Relaxed surfaces of FeF3 (Pm-3m)

Miller indices refer to the conventional cell with roughly a = 3.8 Å. A slab's termination, or an adsorbate's site, needn't be the most stable one. Unless it was free, the lattice is the bulk crystal's, which may come from another functional.

A (110) slab (24 F and 8 Fe atoms), relaxed in r2SCAN+U with the first 12 atoms held:
32
Lattice="5.4513 0 0 0 7.7094 0 0 0 25.0427" pbc="T T F"
F 1.363 0 11.159
F 4.089 0 11.159
F 1.363 3.855 11.159
F 4.089 3.855 11.159
Fe 2.726 0 12.521
F 2.726 1.927 12.521
Fe 2.726 3.855 12.521
F 2.726 5.782 12.521
F 1.363 0 13.884
F 4.089 0 13.884
F 1.363 3.855 13.884
F 4.089 3.855 13.884
F 2.726 1.908 6.314
Fe 2.726 1.921 8.062
F 1.405 0.556 8.539
F 4.046 0.556 8.539
F 1.405 3.308 8.528
F 4.046 3.308 8.528
F 0 5.784 9.554
Fe 0 0.055 9.79
Fe 0 3.796 9.79
F 0 1.927 10.242
F 0 5.782 14.801
Fe 0 3.91 15.253
Fe 0 7.651 15.253
F 0 1.93 15.489
F 1.405 4.41 16.504
F 4.046 4.41 16.504
F 1.405 7.163 16.515
F 4.046 7.163 16.515
Fe 2.726 5.776 16.98
F 2.726 5.761 18.728

A (110) slab (24 F and 8 Fe atoms), relaxed in r2SCAN+U with the first 16 atoms held:
32
Lattice="5.4513 0 0 0 7.7094 0 0 0 23.6798" pbc="T T F"
F 1.363 0 9.796
F 4.089 0 9.796
F 1.363 3.855 9.796
F 4.089 3.855 9.796
Fe 0 0 11.159
F 0 1.927 11.159
Fe 0 3.855 11.159
F 0 5.782 11.159
F 1.363 0 12.521
F 4.089 0 12.521
F 1.363 3.855 12.521
F 4.089 3.855 12.521
Fe 2.726 0 13.884
F 2.726 1.927 13.884
Fe 2.726 3.855 13.884
F 2.726 5.782 13.884
F 1.491 0 7.269
F 3.96 0 7.269
F 1.491 3.855 7.269
F 3.96 3.855 7.269
Fe 2.726 0 8.459
Fe 2.726 3.855 8.459
F 2.726 1.927 8.699
F 2.726 5.782 8.699
F 1.459 0 15.331
F 3.992 0 15.331
F 1.459 3.855 15.331
F 3.992 3.855 15.331
Fe 0 0 16.58
Fe 0 3.855 16.58
F 0 1.927 17.13
F 0 5.782 17.13

A (100) slab (18 F and 6 Fe atoms), relaxed in r2SCAN+U with the first 10 atoms held:
24
Lattice="5.4513 0 0 0 5.4513 0 0 0 25.704" pbc="T T F"
F 0 0 10.925
F 2.726 2.726 10.925
Fe 0 0 12.852
F 1.363 1.363 12.852
F 4.089 1.363 12.852
Fe 2.726 2.726 12.852
F 1.363 4.089 12.852
F 4.089 4.089 12.852
F 0 0 14.779
F 2.726 2.726 14.779
F 0 0 7.076
Fe 0 0 8.852
F 1.397 1.397 8.907
F 4.054 1.397 8.907
F 1.397 4.054 8.907
F 4.054 4.054 8.907
Fe 2.726 2.726 9.084
Fe 2.726 2.726 16.62
F 1.397 1.397 16.797
F 4.054 1.397 16.797
F 1.397 4.054 16.797
F 4.054 4.054 16.797
Fe 0 0 16.852
F 0 0 18.628
